Relaxed structures: Zn0.375Cd0.625Se/Zn0.5Mg0.5Se0.875Te0.125 on InP(001)

Each layer is strained to the substrate's lattice, and an alloy is one quasirandom cell.

A superlattice of the two layers (Cd15Mg12Se45Te3Zn21), relaxed in r2SCAN:
96
Lattice="8.3226 0 0 0 8.3226 0 0 0 35.448" pbc="T T T"
Zn 0.018 0.079 0.779
Cd 4.176 4.068 0.758
Cd 8.311 4.102 0.758
Cd 4.152 0.066 0.866
Se 1.945 0.126 2.297
Se 6.382 0.144 2.273
Se 2.081 4.032 2.37
Se 6.244 4.034 2.39
Zn 2.033 2.055 3.821
Zn 6.286 2.05 3.825
Cd 2.029 6.262 3.765
Cd 6.291 6.286 3.753
Se 4.157 1.961 5.12
Se 8.321 2.086 5.262
Se 4.162 6.344 5.286
Se 8.317 6.237 5.422
Zn 4.148 0.032 6.65
Zn 8.313 0.034 6.675
Cd 4.154 4.106 6.679
Zn 8.315 4.128 6.692
Se 2.075 0.016 8.009
Se 6.228 0.017 8.005
Se 1.956 4.163 8.149
Se 6.352 4.163 8.145
Cd 2.023 2.038 9.691
Cd 6.282 2.041 9.684
Cd 2.026 6.301 9.702
Cd 6.279 6.3 9.695
Se 4.156 2.096 11.213
Se 4.156 6.23 11.265
Se 8.309 1.963 11.356
Se 8.311 6.372 11.405
Cd 4.171 0.028 12.825
Cd 8.317 4.143 12.837
Zn 8.298 0.034 12.86
Cd 4.152 4.132 12.872
Se 1.974 0.111 14.289
Se 6.336 0.097 14.34
Se 2.06 4.061 14.473
Se 6.248 4.066 14.471
Zn 2.045 2.013 15.838
Cd 2.042 6.319 15.842
Zn 6.269 2.042 15.854
Cd 6.269 6.284 15.895
Se 4.149 2.016 17.17
Se 0.003 1.988 17.257
Se 4.134 6.279 17.431
Se 0.017 6.336 17.516
Mg 0.112 4.088 18.728
Mg 4.045 4.08 18.688
Mg 4.163 0.067 18.847
Zn 8.31 0.081 18.845
Se 6.308 0.032 20.292
Se 2.009 0.089 20.252
Se 2.087 4.081 20.321
Te 6.234 4.139 20.32
Zn 2.053 2.053 21.726
Mg 2.038 6.271 21.679
Zn 6.277 6.342 21.728
Zn 6.269 1.985 21.782
Se 4.149 2.002 23.069
Se 0.01 2.067 23.147
Se 4.211 6.323 23.058
Se 8.262 6.255 23.179
Mg 4.194 4.17 24.45
Zn 8.299 0.016 24.525
Zn 8.293 4.144 24.513
Zn 4.182 8.316 24.472
Se 2.099 8.289 25.801
Se 6.22 0.035 25.885
Se 6.282 4.12 25.944
Se 2.044 4.197 25.858
Mg 2.19 2.055 27.233
Zn 6.198 2.057 27.298
Mg 2.067 6.275 27.361
Mg 6.26 6.256 27.395
Te 8.296 2.01 28.847
Se 4.219 2.056 28.779
Se 4.149 6.246 28.842
Se 0.018 6.334 28.897
Mg 4.187 0.005 30.336
Mg 4.092 4.134 30.276
Mg 0.117 4.275 30.369
Zn 8.303 8.265 30.442
Se 2.051 0.011 31.789
Se 2.118 4.119 31.91
Se 6.282 8.27 31.868
Te 6.252 4.187 31.966
Zn 2.055 2.019 33.219
Zn 6.279 1.943 33.303
Mg 2.075 6.271 33.328
Zn 6.266 6.351 33.43
Se 4.143 2.017 34.553
Se 0.029 1.959 34.654
Se 4.201 6.271 34.755
Se 8.298 6.373 34.83
